Relaxed crystal structures

IrAs3 (Im-3), relaxed in PBE:
{"group": "Im-3", "cell": {"a": 8.584}, "sites": [["Ir", "8c", 0.25, 0.25, 0.25], ["As", "24g", 0, 0.1458, 0.3479]]}

Ta5As4 (I4/m), relaxed in PBE:
{"group": "I4/m", "cell": {"a": 9.896, "c": 3.442}, "sites": [["Ta", "2a", 0, 0, 0], ["Ta", "8h", 0.3057, 0.3685, 0], ["As", "8h", 0.0523, 0.2847, 0]]}

Hf4Os7As6 (Im-3m), relaxed in PBE:
{"group": "Im-3m", "cell": {"a": 8.196}, "sites": [["Hf", "8c", 0.25, 0.25, 0.25], ["Os", "12d", 0.25, 0, 0.5], ["Os", "2a", 0, 0, 0], ["As", "12e", 0.3112, 0, 0]]}

Hf4Ru7As6 (Im-3m), relaxed in PBE:
{"group": "Im-3m", "cell": {"a": 8.153}, "sites": [["Hf", "8c", 0.25, 0.25, 0.25], ["Ru", "12d", 0.25, 0, 0.5], ["Ru", "2a", 0, 0, 0], ["As", "12e", 0.313, 0, 0]]}

Zr4Ru7As6 (Im-3m), relaxed in PBE:
{"group": "Im-3m", "cell": {"a": 8.174}, "sites": [["Zr", "8c", 0.25, 0.25, 0.25], ["Ru", "12d", 0.25, 0, 0.5], ["Ru", "2a", 0, 0, 0], ["As", "12e", 0.3139, 0, 0]]}

Zr4Ir7As6 (Im-3m), relaxed in PBE:
{"group": "Im-3m", "cell": {"a": 8.277}, "sites": [["Zr", "8c", 0.25, 0.25, 0.25], ["Ir", "12d", 0.25, 0, 0.5], ["Ir", "2a", 0, 0, 0], ["As", "12e", 0.3116, 0, 0]]}

Zr4Ru4Ir3As6 (I4/mmm), relaxed in PBE:
{"group": "I4/mmm", "cell": {"a": 8.21, "c": 8.231}, "sites": [["Zr", "8f", 0.25, 0.25, 0.25], ["Ru", "8j", 0.2487, 0.5, 0], ["Ir", "4d", 0, 0.5, 0.25], ["Ir", "2a", 0, 0, 0], ["As", "8i", 0.3134, 0, 0], ["As", "4e", 0, 0, 0.3179]]}

Zr5Ru6As6 (Im-3m), relaxed in PBE:
{"group": "Im-3m", "cell": {"a": 8.286}, "sites": [["Zr", "8c", 0.25, 0.25, 0.25], ["Ru", "12d", 0.25, 0, 0.5], ["Zr", "2a", 0, 0, 0], ["As", "12e", 0.3205, 0, 0]]}

Zr4TiRu6As6 (Im-3m), relaxed in PBE:
{"group": "Im-3m", "cell": {"a": 8.211}, "sites": [["Zr", "8c", 0.25, 0.25, 0.25], ["Ru", "12d", 0.25, 0, 0.5], ["Ti", "2a", 0, 0, 0], ["As", "12e", 0.3128, 0, 0]]}

Lu4Ru4Ir3As6 (I4/mmm), relaxed in PBE:
{"group": "I4/mmm", "cell": {"a": 8.299, "c": 8.33}, "sites": [["Lu", "8f", 0.25, 0.25, 0.25], ["Ru", "8j", 0.2492, 0.5, 0], ["Ir", "4d", 0, 0.5, 0.25], ["Ir", "2a", 0, 0, 0], ["As", "8i", 0.3168, 0, 0], ["As", "4e", 0, 0, 0.32]]}

Zr4Ru4Rh3As6 (I4/mmm), relaxed in PBE:
{"group": "I4/mmm", "cell": {"a": 8.207, "c": 8.192}, "sites": [["Zr", "8f", 0.25, 0.25, 0.25], ["Ru", "8j", 0.2494, 0.5, 0], ["Rh", "4d", 0, 0.5, 0.25], ["Rh", "2a", 0, 0, 0], ["As", "8i", 0.314, 0, 0], ["As", "4e", 0, 0, 0.3169]]}

Zr4Ru5Rh2As6 (I4/mmm), relaxed in PBE:
{"group": "I4/mmm", "cell": {"a": 8.182, "c": 8.183}, "sites": [["Zr", "8f", 0.25, 0.25, 0.25], ["Ru", "8j", 0.2491, 0.5, 0], ["Rh", "4d", 0, 0.5, 0.25], ["Ru", "2a", 0, 0, 0], ["As", "8i", 0.3122, 0, 0], ["As", "4e", 0, 0, 0.3151]]}

Zr4Ru5Rh2As6 (I-4m2), relaxed in PBE:
{"group": "I-4m2", "cell": {"a": 8.193, "c": 8.202}, "sites": [["Zr", "8h", 0.252, 0.752, 0.25], ["Ru", "8i", 0.2504, 0, 0.4995], ["Rh", "2c", 0, 0.5, 0.25], ["Ru", "2d", 0, 0.5, 0.75], ["Rh", "2a", 0, 0, 0], ["As", "8i", 0.3151, 0, 0.0004], ["As", "4e", 0, 0, 0.3163]]}
